Relaxed structures from a DFT study of a Ga vacancy near the interface of Al2O3 on GaN(0001)

They can include metastable forms and reference structures, such as a clean host or a free molecule. Learned potentials proposed many of the starting structures, and made any amorphous part.

A periodic cell (Al52Ga74H4N75O79, charge +4, net moment 1 μB), relaxed in r2SCAN:
284
Lattice="11.4785 0 0 -0.4415 11.47 0 -0.3313 -0.3754 23.6772" pbc="T T T"
N 7.875 5.492 0.041
N 0.816 10.089 0.04
N 8.758 2.453 0.102
N 2.541 4.009 0.086
N 10.969 4.789 0.14
N 6.559 0.171 0.246
N 0.353 1.697 0.19
N 4.768 6.262 0.177
N 6.981 8.551 0.162
N 3.931 9.362 0.218
N 1.704 7.061 0.254
N 10.057 7.832 0.278
N 9.175 10.9 0.26
Ga 5.184 1.485 0.673
Ga 2.175 2.2 0.691
Ga 7.372 3.737 0.668
Ga 2.567 10.629 0.734
Ga 8.319 0.732 0.844
Ga 10.485 3.014 0.766
Ga 4.328 4.47 0.751
Ga 1.239 5.248 0.804
Ga 9.585 6.01 0.8
Ga 6.573 6.75 0.777
Ga 3.498 7.569 0.822
Ga 0.353 8.351 0.81
Ga 5.696 9.829 0.84
Ga 10.98 11.345 0.771
Ga 8.704 9.092 0.868
N 5.201 1.459 2.676
N 2.123 2.226 2.674
N 10.504 2.991 2.728
N 7.403 3.741 2.681
N 4.317 4.508 2.723
N 6.538 6.805 2.747
N 2.554 10.644 2.715
N 10.957 11.398 2.734
N 8.297 0.705 2.786
N 1.231 5.28 2.75
N 9.614 6.03 2.758
N 3.443 7.579 2.768
N 0.354 8.335 2.755
N 8.729 9.111 2.807
N 5.658 9.872 2.788
Ga 3.444 0.967 3.31
Ga 0.363 1.728 3.322
Ga 5.649 3.236 3.33
Ga 0.796 10.116 3.32
Ga 6.52 0.203 3.372
Ga 8.73 2.5 3.365
Ga 2.556 4.004 3.351
Ga 10.944 4.771 3.38
Ga 7.844 5.513 3.358
Ga 4.771 6.292 3.357
Ga 1.676 7.059 3.38
Ga 10.056 7.816 3.372
Ga 6.966 8.585 3.41
Ga 3.879 9.37 3.353
Ga 9.183 10.899 3.376
N 6.525 0.207 5.347
N 3.419 0.978 5.309
N 0.357 1.73 5.317
N 8.737 2.486 5.34
N 5.636 3.25 5.307
N 2.535 4.028 5.326
N 7.839 5.542 5.325
N 4.75 6.333 5.327
N 1.654 7.075 5.338
N 10.047 7.833 5.336
N 0.774 10.112 5.29
N 10.936 4.774 5.352
N 6.958 8.627 5.375
N 3.844 9.395 5.353
N 9.203 10.904 5.373
Ga -0.055 -0.057 5.83
Ga 2.507 10.673 5.811
Ga 5.19 1.476 5.938
Ga 7.402 3.762 5.944
Ga 4.313 4.539 5.915
Ga 6.524 6.825 5.95
Ga 3.41 7.593 5.948
Ga 8.3 0.703 5.971
Ga 2.108 2.26 5.952
Ga 10.5 2.992 5.96
Ga 1.213 5.302 5.98
Ga 9.6 6.051 5.959
Ga 0.327 8.342 5.952
Ga 8.742 9.11 5.976
Ga 5.617 9.901 5.967
N 5.137 1.451 7.909
N 2.096 2.29 7.936
N 10.521 2.942 7.943
N 7.401 3.752 7.907
N 4.305 4.564 7.87
N 9.591 6.057 7.926
N 6.521 6.861 7.909
N 3.375 7.629 7.919
N 0.295 8.32 7.895
N 8.748 9.128 7.95
N 5.52 9.926 7.939
N 8.352 0.653 7.95
N 1.189 5.332 7.972
N 2.112 10.689 7.954
N -0.169 11.254 7.97
N 0.851 10.46 8.298
Ga 8.724 2.471 8.541
Ga 5.612 3.276 8.497
Ga 2.563 4.089 8.538
Ga 7.822 5.558 8.548
Ga 4.745 6.354 8.486
Ga 6.935 8.663 8.521
Ga 6.506 0.222 8.562
Ga 3.386 1.07 8.619
Ga 10.886 4.786 8.568
Ga 1.627 7.143 8.6
Ga 10.051 7.83 8.612
Ga 3.758 9.376 8.588
Ga 9.24 10.846 8.638
Ga 0.399 1.78 8.652
N 5.581 3.292 10.424
N 4.735 6.386 10.413
N 6.455 0.289 10.51
N 8.703 2.49 10.478
N 2.565 4.061 10.498
N 10.843 4.793 10.545
N 7.783 5.572 10.514
N 6.97 8.735 10.459
N 3.755 9.457 10.526
N 3.328 0.958 10.56
N 0.322 1.698 10.62
N 1.637 7.142 10.602
N 10.054 7.807 10.581
N 9.259 10.931 10.587
Ga 7.346 3.761 11.042
Ga 1.181 5.295 11.005
Ga 6.481 6.911 11.034
Ga 10.422 3.001 11.135
Ga 4.348 4.614 11.069
Ga 3.447 7.631 11.126
Ga 8.76 9.147 11.146
Ga 5.603 9.968 11.074
Ga 8.241 0.722 11.164
Ga 5.122 1.566 11.172
Ga 2.092 2.319 11.204
Ga 9.496 6.044 11.283
O 0.702 10.121 11.326
Ga 2.522 10.695 11.332
Ga 0.266 8.242 11.401
Ga 11.306 0.027 11.506
H 8.312 0.592 12.692
O 1.019 5.114 12.825
O 6.561 7.401 12.794
O 4.754 1.92 12.948
O 7.247 3.379 12.855
O 4.702 4.775 12.92
O 3.863 7.554 12.915
O 5.369 10.017 12.906
O 1.766 2.557 13.011
O 9.128 8.962 12.985
O 10.324 3.006 13.062
O 9.008 6.141 13.153
O 2.592 10.926 13.248
O 0.196 7.895 13.309
O -0.054 0.089 13.529
Al 8.099 7.652 13.632
Al 5.546 3.31 13.75
Al 0.399 3.691 13.775
Al 5.317 8.352 13.84
Al 8.637 2.897 13.871
Al 4 6.083 13.918
Al 0.815 6.383 14.024
Al 4.247 10.852 13.997
Al 1.144 11.15 14.304
Al 10.471 8.957 14.352
Al 2.739 2.499 14.495
O 8.573 1.283 14.704
O -0.357 5.22 14.817
O 2.423 6.185 14.766
O 6.989 8.536 14.849
Al 10.137 0.419 14.915
O 4.089 3.557 15.018
Al 9.284 5.7 14.955
O 5.095 6.829 15.044
O 4.331 9.42 15.028
O 5.221 0.606 15.144
O 6.627 2.928 15.198
O 8.96 3.965 15.177
O 9.652 7.558 15.197
O 0.593 9.737 15.24
O 9.401 10.197 15.247
O 1.299 3.285 15.313
O 2.2 0.97 15.379
Al 6.933 1.141 15.563
O 7.519 5.866 15.684
Al 7.923 9.574 15.967
Al 6.499 7.248 16.154
O 10.816 1.345 16.273
Al 7.468 4.124 16.321
O 7.005 10.969 16.386
Al 2.421 6.491 16.521
Al 0.997 2.008 16.625
Al -0.161 5.007 16.622
Al 4.349 3.961 16.747
Al 4.086 9.143 16.723
Al 4.659 0.881 16.824
O 0.736 6.449 16.842
O 2.556 8.243 16.769
Al 0.971 9.142 16.919
O 9.715 5.747 17.019
O 7.951 8.222 17.11
Al 9.607 7.542 17.173
O 6.281 1.457 17.284
O 3.813 2.356 17.336
O 5.947 4.454 17.386
O 3.244 5.212 17.403
O 5.315 7.994 17.354
O 10.778 8.88 17.419
O -0.002 3.454 17.46
O 4.023 10.741 17.53
Al 9.876 2.311 17.678
O 8.61 3.591 17.698
Al 7.286 0.257 17.998
O 8.842 0.933 18.247
O 1.589 1.415 18.225
O 1.597 9.852 18.468
Al 9.087 5.079 18.676
O 9.766 7.285 19.032
Al 3.306 2.319 19.083
Al 5.096 7.645 19.086
Al 10.307 9.253 19.146
Al 5.904 4.606 19.228
O 6.007 10.8 19.244
Al 1.58 -0.052 19.254
O 2.132 3.698 19.339
O -0.575 10.975 19.299
O 10.599 2.131 19.361
Al 0.321 3.423 19.412
O 10.754 4.93 19.405
Al 2.938 5.323 19.39
O 4.665 5.981 19.418
O 1.7 6.648 19.422
O 3.785 8.807 19.413
O 8.717 10.082 19.354
Al 4.184 10.635 19.448
Al 9.916 0.463 19.598
O 3.479 0.575 19.629
O 4.817 3.251 19.688
O 7.582 5.108 19.664
Al 1.983 8.442 19.672
Al -0.17 6.651 19.814
O 6.525 8.061 19.94
Al 7.161 9.641 19.879
O 0.178 8.5 20.108
O 1.629 -0.3 21.145
O 9.304 0.627 21.315
O 6.756 2.087 21.316
O 0.531 3.575 21.314
O 3.051 5.131 21.309
O 4.044 10.602 21.362
O 3.391 2.28 21.52
O 5.831 4.769 21.509
O 10.803 6.29 21.546
O 2.091 8.639 21.49
Al 5.263 2.932 21.562
O 8.995 3.842 21.574
O 7.266 9.733 21.642
Al 3.204 0.443 21.692
Al 7.631 5.11 21.652
O 8.039 6.893 21.714
O 4.854 7.626 21.747
O 10.05 9.254 21.729
Al 0.507 9.57 21.766
Al 8.367 2.124 21.887
Al 2.236 3.641 21.879
Al 10.628 4.506 21.944
Al 6.655 8.047 21.901
Al 4.494 5.884 21.99
Al 3.704 8.986 22.048
Al 9.647 7.512 22.122
Al 8.787 10.482 22.109
H 0.005 1.313 22.845
H 6.26 -0.244 22.901
H 1.381 6.708 22.91
N 5.274 2.864 23.642
N 3.117 0.516 23.659

A periodic cell (Al52Ga74H4N75O79, charge +2, net moment 1 μB), relaxed in r2SCAN:
284
Lattice="11.4785 0 0 -0.4415 11.47 0 -0.3313 -0.3754 23.6772" pbc="T T T"
N 7.876 5.489 0.035
N 0.815 10.085 0.029
N 8.76 2.449 0.102
N 2.542 4.004 0.084
N 10.971 4.784 0.135
N 6.56 0.168 0.244
N 0.355 1.692 0.185
N 4.768 6.26 0.175
N 1.706 7.058 0.247
N 6.981 8.549 0.157
N 3.932 9.36 0.214
N 10.057 7.83 0.271
N 9.176 10.896 0.255
Ga 5.183 1.48 0.685
Ga 2.175 2.194 0.706
Ga 7.373 3.733 0.677
Ga 2.564 10.625 0.747
Ga 10.49 3.008 0.778
Ga 4.328 4.468 0.76
Ga 1.24 5.246 0.812
Ga 9.588 6.007 0.807
Ga 6.574 6.749 0.785
Ga 3.497 7.569 0.833
Ga 0.354 8.349 0.817
Ga 10.983 11.34 0.783
Ga 8.323 0.727 0.855
Ga 8.706 9.091 0.877
Ga 5.694 9.827 0.851
N 5.199 1.456 2.673
N 2.124 2.22 2.672
N 10.508 2.985 2.728
N 7.402 3.738 2.677
N 4.317 4.507 2.72
N 1.232 5.275 2.747
N 6.538 6.805 2.745
N 0.353 8.33 2.745
N 2.549 10.64 2.705
N 10.962 11.391 2.726
N 8.302 0.701 2.786
N 9.613 6.025 2.752
N 3.443 7.58 2.765
N 8.729 9.112 2.803
N 5.655 9.87 2.787
Ga 3.439 0.954 3.338
Ga 5.646 3.232 3.34
Ga 6.522 0.201 3.384
Ga 0.365 1.713 3.35
Ga 8.733 2.496 3.376
Ga 2.554 3.997 3.364
Ga 10.946 4.767 3.392
Ga 7.844 5.512 3.368
Ga 4.767 6.295 3.369
Ga 1.673 7.059 3.394
Ga 10.059 7.816 3.386
Ga 6.967 8.588 3.422
Ga 3.869 9.376 3.38
Ga 0.795 10.108 3.36
Ga 9.198 10.897 3.404
N 6.529 0.209 5.346
N 3.418 0.967 5.305
N 0.359 1.718 5.317
N 8.739 2.488 5.339
N 5.634 3.249 5.305
N 2.538 4.022 5.325
N 7.833 5.539 5.324
N 4.748 6.335 5.328
N 1.657 7.066 5.33
N 10.035 7.827 5.325
N 3.836 9.403 5.349
N 0.769 10.088 5.287
N 10.936 4.774 5.351
N 6.957 8.63 5.375
N 9.216 10.907 5.372
Ga -0.025 -0.082 5.942
Ga 5.181 1.472 5.947
Ga 4.311 4.54 5.923
Ga 2.472 10.666 5.921
Ga 8.312 0.695 5.977
Ga 2.11 2.248 5.968
Ga 10.511 2.985 5.968
Ga 7.4 3.759 5.95
Ga 1.216 5.303 5.995
Ga 9.599 6.054 5.971
Ga 6.522 6.829 5.957
Ga 3.4 7.605 5.957
Ga 0.319 8.326 6.022
Ga 8.751 9.115 5.985
Ga 5.605 9.902 5.974
N 0.232 -0.096 7.933
N 5.162 1.471 7.911
N 2.111 2.291 7.945
N 10.517 2.964 7.944
N 7.393 3.751 7.908
N 4.31 4.576 7.875
N 9.558 6.035 7.927
N 6.515 6.871 7.913
N 3.367 7.647 7.922
N 0.268 8.25 7.894
N 5.515 9.933 7.941
N 2.235 10.78 7.904
N 8.37 0.654 7.951
N 1.203 5.3 7.976
N 8.753 9.138 7.952
Ga 6.524 0.228 8.546
Ga 8.73 2.476 8.53
Ga 5.609 3.277 8.496
Ga 2.565 4.067 8.532
Ga 7.809 5.556 8.542
Ga 4.727 6.378 8.478
Ga 6.94 8.685 8.509
Ga 3.396 1.024 8.597
Ga 0.388 1.751 8.626
Ga 10.887 4.794 8.55
Ga 1.589 7.152 8.566
Ga 10.077 7.819 8.576
Ga 3.691 9.442 8.554
N 0.933 10.705 8.578
Ga 9.341 10.865 8.599
N 5.581 3.298 10.432
N 4.726 6.393 10.413
N 6.463 0.292 10.502
N 8.703 2.498 10.476
N 2.568 4.066 10.502
N 10.84 4.801 10.542
N 7.773 5.574 10.516
N 6.965 8.742 10.456
N 3.738 9.469 10.519
N 3.337 0.973 10.569
N 0.325 1.714 10.628
N 1.631 7.141 10.604
N 10.043 7.806 10.577
N 9.269 10.935 10.574
Ga 7.346 3.763 11.038
Ga 1.181 5.3 10.984
Ga 6.473 6.922 11.01
Ga 5.584 9.975 11.046
Ga 8.254 0.718 11.141
Ga 10.429 3.005 11.114
Ga 4.344 4.621 11.059
Ga 3.432 7.645 11.102
Ga 8.764 9.157 11.114
Ga 5.122 1.562 11.16
Ga 2.094 2.32 11.188
Ga 9.492 6.052 11.257
Ga 2.493 10.708 11.301
Ga 0.259 8.245 11.377
Ga -0.163 0.033 11.474
O 0.69 10.11 11.471
H 8.325 0.62 12.677
O 1.022 5.104 12.815
O 6.533 7.4 12.783
O 7.254 3.393 12.864
O 4.692 4.766 12.928
O 3.848 7.56 12.907
O 5.37 10.024 12.894
O 4.803 1.885 12.959
O 1.779 2.559 13.015
O 9.117 8.967 12.98
O 10.328 3.014 13.061
O 8.991 6.153 13.154
O 2.597 10.956 13.25
O 0.179 7.881 13.31
O -0.061 0.125 13.553
Al 8.075 7.662 13.591
Al 5.55 3.303 13.741
Al 0.408 3.682 13.755
Al 5.297 8.364 13.815
Al 8.653 2.9 13.856
Al 3.993 6.091 13.902
Al 0.81 6.376 13.998
Al 4.249 10.88 13.972
Al 10.465 8.947 14.332
Al 1.138 11.156 14.283
Al 2.727 2.496 14.503
O 8.574 1.294 14.716
O -0.362 5.229 14.812
O 2.414 6.183 14.762
O 6.987 8.533 14.838
Al 10.142 0.42 14.905
Al 9.277 5.712 14.937
O 4.083 3.538 15.024
O 5.081 6.835 15.04
O 4.326 9.435 15.013
O 5.225 0.601 15.157
O 6.613 2.931 15.211
O 8.954 3.974 15.169
O 9.666 7.558 15.215
O 0.597 9.741 15.232
O 9.405 10.196 15.242
O 1.284 3.286 15.317
O 2.186 0.971 15.392
Al 6.933 1.146 15.562
O 7.513 5.866 15.694
Al 7.927 9.57 15.952
Al 6.493 7.252 16.137
O 10.807 1.337 16.285
Al 7.468 4.125 16.313
O 7.009 10.965 16.381
Al 2.415 6.481 16.515
Al 0.99 1.997 16.622
Al -0.168 4.995 16.608
Al 4.354 3.951 16.744
Al 4.082 9.141 16.7
Al 4.66 0.876 16.828
O 2.55 8.238 16.762
O 0.742 6.416 16.879
Al 0.972 9.153 16.906
O 9.711 5.742 17.03
O 7.951 8.226 17.106
Al 9.609 7.542 17.165
O 6.283 1.448 17.293
O 3.817 2.351 17.349
O 5.313 7.998 17.345
O 5.948 4.446 17.392
O 3.253 5.21 17.398
O 10.787 8.879 17.42
O -0.012 3.447 17.462
O 4.023 10.732 17.527
Al 9.875 2.299 17.675
O 8.608 3.578 17.691
Al 7.29 0.243 17.992
O 1.58 1.413 18.229
O 8.839 0.927 18.253
O 1.6 9.853 18.463
Al 9.086 5.061 18.669
O 9.772 7.3 19.032
Al 3.312 2.318 19.096
Al 5.095 7.643 19.075
Al 10.308 9.244 19.147
Al 5.907 4.604 19.231
O 6.008 10.789 19.239
Al 1.581 -0.054 19.253
O 2.132 3.698 19.328
O 8.717 10.077 19.345
O -0.575 10.969 19.301
O 10.596 2.126 19.363
Al 0.321 3.419 19.405
O 10.749 4.926 19.407
Al 2.941 5.32 19.386
O 4.667 5.98 19.41
O 1.706 6.644 19.43
O 3.784 8.801 19.407
Al 4.184 10.627 19.442
Al 9.915 0.457 19.599
O 3.483 0.569 19.62
O 4.821 3.251 19.695
O 7.587 5.101 19.66
Al 1.985 8.44 19.669
Al -0.17 6.648 19.808
O 6.525 8.053 19.931
Al 7.165 9.63 19.872
O 0.186 8.499 20.106
O 1.632 -0.303 21.139
O 9.301 0.621 21.313
O 6.761 2.09 21.311
O 0.535 3.576 21.307
O 3.058 5.122 21.304
O 4.044 10.597 21.354
O 3.384 2.275 21.503
O 5.834 4.772 21.503
O 10.803 6.288 21.539
O 2.097 8.639 21.485
Al 5.268 2.932 21.573
O 8.998 3.839 21.571
O 7.268 9.726 21.633
Al 3.204 0.437 21.7
Al 7.634 5.107 21.664
O 8.04 6.891 21.706
O 4.855 7.623 21.74
O 10.046 9.25 21.714
Al 0.511 9.566 21.769
Al 8.369 2.12 21.894
Al 2.236 3.638 21.886
Al 10.631 4.503 21.945
Al 6.655 8.043 21.906
Al 4.495 5.882 21.996
Al 9.647 7.509 22.122
Al 3.707 8.984 22.053
Al 8.787 10.477 22.112
H 0.008 1.309 22.841
H 6.262 -0.246 22.901
H 1.385 6.704 22.904
N 5.273 2.861 23.634
N 3.118 0.512 23.653

A periodic cell (Al52Ga74H4N75O79, charge +1), relaxed in r2SCAN:
284
Lattice="11.4785 0 0 -0.4415 11.47 0 -0.3313 -0.3754 23.6772" pbc="T T T"
N 7.878 5.488 0.032
N 0.816 10.084 0.025
N 8.761 2.447 0.1
N 2.542 4.003 0.082
N 10.972 4.782 0.131
N 6.561 0.167 0.24
N 0.355 1.691 0.182
N 4.769 6.259 0.172
N 1.706 7.058 0.244
N 6.982 8.548 0.154
N 3.933 9.359 0.211
N 10.058 7.829 0.269
N 9.176 10.895 0.252
Ga 5.183 1.478 0.688
Ga 2.174 2.192 0.71
Ga 7.375 3.731 0.681
Ga 10.491 3.006 0.781
Ga 4.329 4.467 0.761
Ga 1.24 5.246 0.813
Ga 9.591 6.005 0.809
Ga 6.575 6.748 0.787
Ga 3.498 7.569 0.834
Ga 0.355 8.35 0.823
Ga 2.564 10.624 0.75
Ga 10.983 11.338 0.787
Ga 8.323 0.725 0.859
Ga 8.706 9.089 0.879
Ga 5.694 9.826 0.853
N 5.198 1.454 2.669
N 2.123 2.218 2.67
N 10.509 2.984 2.725
N 7.403 3.736 2.675
N 4.318 4.505 2.715
N 1.232 5.275 2.743
N 6.538 6.803 2.741
N 0.354 8.332 2.745
N 2.548 10.638 2.701
N 10.961 11.389 2.723
N 8.301 0.7 2.784
N 9.614 6.023 2.75
N 3.444 7.579 2.762
N 8.728 9.111 2.799
N 5.655 9.87 2.784
Ga 3.439 0.951 3.347
Ga 5.646 3.228 3.345
Ga 6.521 0.2 3.39
Ga 0.364 1.708 3.361
Ga 8.736 2.494 3.384
Ga 2.554 3.996 3.366
Ga 10.947 4.764 3.399
Ga 7.845 5.511 3.373
Ga 4.767 6.293 3.372
Ga 1.674 7.059 3.398
Ga 10.059 7.816 3.391
Ga 6.967 8.587 3.425
Ga 3.868 9.376 3.387
Ga 0.796 10.112 3.377
Ga 9.198 10.896 3.412
N 6.525 0.208 5.345
N 3.418 0.962 5.3
N 0.357 1.712 5.315
N 8.742 2.487 5.341
N 5.635 3.246 5.303
N 2.539 4.025 5.317
N 7.834 5.537 5.323
N 4.749 6.331 5.325
N 1.658 7.066 5.326
N 10.033 7.826 5.322
N 3.838 9.4 5.344
N 0.77 10.094 5.296
N 10.937 4.771 5.352
N 6.954 8.626 5.372
N 9.21 10.904 5.366
Ga 4.311 4.536 5.927
Ga -0.032 -0.09 5.984
Ga 8.309 0.692 5.984
Ga 5.174 1.468 5.965
Ga 2.11 2.246 5.965
Ga 10.518 2.978 5.989
Ga 7.401 3.755 5.957
Ga 1.218 5.305 6
Ga 9.602 6.054 5.977
Ga 6.521 6.827 5.961
Ga 3.401 7.605 5.961
Ga 0.319 8.331 6.03
Ga 8.748 9.114 5.989
Ga 5.602 9.9 5.981
Ga 2.472 10.66 5.964
N 0.139 -0.073 7.936
N 5.163 1.481 7.918
N 2.117 2.307 7.92
N 7.395 3.751 7.911
N 4.315 4.572 7.875
N 9.552 6.032 7.928
N 6.511 6.864 7.915
N 3.372 7.631 7.92
N 0.258 8.223 7.884
N 5.52 9.927 7.941
N 2.321 10.773 7.911
N 8.361 0.654 7.95
N 10.526 2.971 7.956
N 1.207 5.298 7.977
N 8.738 9.125 7.951
Ga 6.516 0.233 8.539
Ga 8.742 2.472 8.525
Ga 5.611 3.268 8.498
Ga 2.565 4.061 8.524
Ga 10.887 4.789 8.544
Ga 7.809 5.552 8.54
Ga 4.724 6.371 8.477
Ga 6.934 8.683 8.506
Ga 3.672 9.446 8.536
Ga 3.35 0.998 8.596
Ga 0.422 1.694 8.623
Ga 1.587 7.155 8.558
Ga 10.075 7.82 8.568
Ga 9.353 10.859 8.576
N 0.998 10.963 8.745
N 5.585 3.302 10.439
N 4.722 6.392 10.415
N 6.468 0.291 10.5
N 8.702 2.501 10.476
N 2.567 4.066 10.499
N 10.838 4.808 10.543
N 7.771 5.577 10.518
N 6.959 8.74 10.458
N 3.732 9.469 10.514
N 3.358 0.99 10.582
N 0.322 1.728 10.638
N 1.629 7.143 10.603
N 10.039 7.81 10.576
N 9.263 10.933 10.567
Ga 7.348 3.764 11.037
Ga 1.181 5.302 10.973
Ga 6.468 6.923 11.002
Ga 5.574 9.977 11.035
Ga 8.258 0.716 11.133
Ga 10.43 3.009 11.104
Ga 4.341 4.619 11.056
Ga 3.428 7.652 11.094
Ga 8.76 9.162 11.104
Ga 5.13 1.56 11.157
Ga 2.096 2.317 11.181
Ga 9.493 6.057 11.247
Ga 2.471 10.719 11.256
Ga -0.156 0.032 11.429
Ga 0.258 8.252 11.361
O 0.682 10.108 11.518
H 8.331 0.638 12.672
O 1.026 5.104 12.811
O 6.516 7.396 12.782
O 7.26 3.406 12.871
O 4.686 4.76 12.933
O 3.838 7.559 12.906
O 5.37 10.026 12.89
O 4.839 1.864 12.969
O 1.788 2.566 13.018
O 9.108 8.969 12.98
O 10.33 3.022 13.063
O 8.982 6.162 13.156
O 2.594 10.971 13.242
O 0.172 7.88 13.306
O -0.064 0.137 13.565
Al 8.059 7.666 13.573
Al 5.556 3.3 13.738
Al 0.414 3.68 13.744
Al 5.283 8.372 13.805
Al 8.663 2.902 13.851
Al 3.988 6.092 13.897
Al 0.808 6.378 13.985
Al 4.245 10.898 13.952
Al 10.463 8.945 14.323
Al 1.134 11.158 14.268
Al 2.72 2.496 14.509
O 8.576 1.301 14.725
O -0.363 5.237 14.809
O 2.408 6.182 14.762
O 6.985 8.532 14.835
Al 10.145 0.42 14.9
Al 9.275 5.719 14.929
O 4.079 3.531 15.029
O 5.072 6.838 15.042
O 4.317 9.445 15.003
O 5.226 0.596 15.164
O 6.606 2.934 15.219
O 8.953 3.979 15.168
O 9.679 7.558 15.226
O 0.6 9.743 15.229
O 9.405 10.195 15.243
O 1.274 3.288 15.321
O 2.179 0.971 15.397
Al 6.932 1.149 15.56
O 7.511 5.868 15.698
Al 7.929 9.568 15.946
Al 6.489 7.254 16.13
O 10.803 1.331 16.294
Al 7.47 4.126 16.31
O 7.01 10.962 16.379
Al 2.412 6.475 16.514
Al 0.986 1.991 16.62
Al -0.17 4.987 16.599
Al 4.358 3.946 16.744
Al 4.079 9.141 16.687
Al 4.66 0.873 16.829
O 2.548 8.234 16.762
O 0.746 6.396 16.902
Al 0.974 9.161 16.9
O 9.712 5.739 17.036
O 7.953 8.228 17.105
Al 9.613 7.541 17.16
O 6.283 1.444 17.297
O 5.312 8.002 17.341
O 3.82 2.348 17.355
O 5.95 4.444 17.396
O 3.259 5.208 17.398
O 10.793 8.877 17.422
O -0.017 3.444 17.464
O 4.022 10.727 17.526
Al 9.874 2.293 17.674
O 8.607 3.572 17.691
Al 7.29 0.237 17.988
O 1.577 1.413 18.231
O 8.836 0.925 18.258
O 1.602 9.854 18.461
Al 9.087 5.054 18.666
O 9.775 7.304 19.033
Al 3.315 2.318 19.101
Al 5.096 7.644 19.069
Al 10.309 9.24 19.146
Al 5.909 4.605 19.233
O 6.008 10.783 19.237
Al 1.581 -0.055 19.253
O 2.133 3.698 19.325
O 8.718 10.075 19.343
O -0.575 10.967 19.302
O 10.594 2.123 19.365
Al 0.32 3.417 19.401
O 10.747 4.923 19.412
Al 2.943 5.318 19.382
O 4.669 5.98 19.409
O 1.709 6.643 19.436
O 3.785 8.798 19.407
Al 4.183 10.624 19.438
Al 9.915 0.453 19.599
O 3.485 0.566 19.616
O 4.823 3.252 19.697
O 7.59 5.1 19.66
Al 1.986 8.439 19.668
Al -0.169 6.646 19.804
O 6.526 8.049 19.927
Al 7.167 9.625 19.868
O 0.189 8.498 20.106
O 1.634 -0.304 21.137
O 9.299 0.618 21.312
O 6.764 2.09 21.306
O 0.537 3.574 21.304
O 3.062 5.118 21.302
O 4.045 10.596 21.351
O 3.381 2.272 21.496
O 5.836 4.773 21.499
O 10.806 6.288 21.537
O 2.099 8.64 21.483
Al 5.271 2.932 21.575
O 9 3.837 21.568
O 7.268 9.723 21.629
Al 3.205 0.435 21.702
Al 7.636 5.106 21.667
O 8.042 6.89 21.703
O 4.856 7.622 21.737
O 10.046 9.249 21.71
Al 0.513 9.565 21.769
Al 8.37 2.119 21.895
Al 2.237 3.636 21.887
Al 10.633 4.502 21.943
Al 6.656 8.041 21.906
Al 4.496 5.881 21.996
Al 9.65 7.508 22.122
Al 3.709 8.983 22.053
Al 8.786 10.474 22.112
H 0.008 1.307 22.838
H 6.263 -0.247 22.897
H 1.383 6.704 22.902
N 3.118 0.511 23.65
N 5.273 2.86 23.629
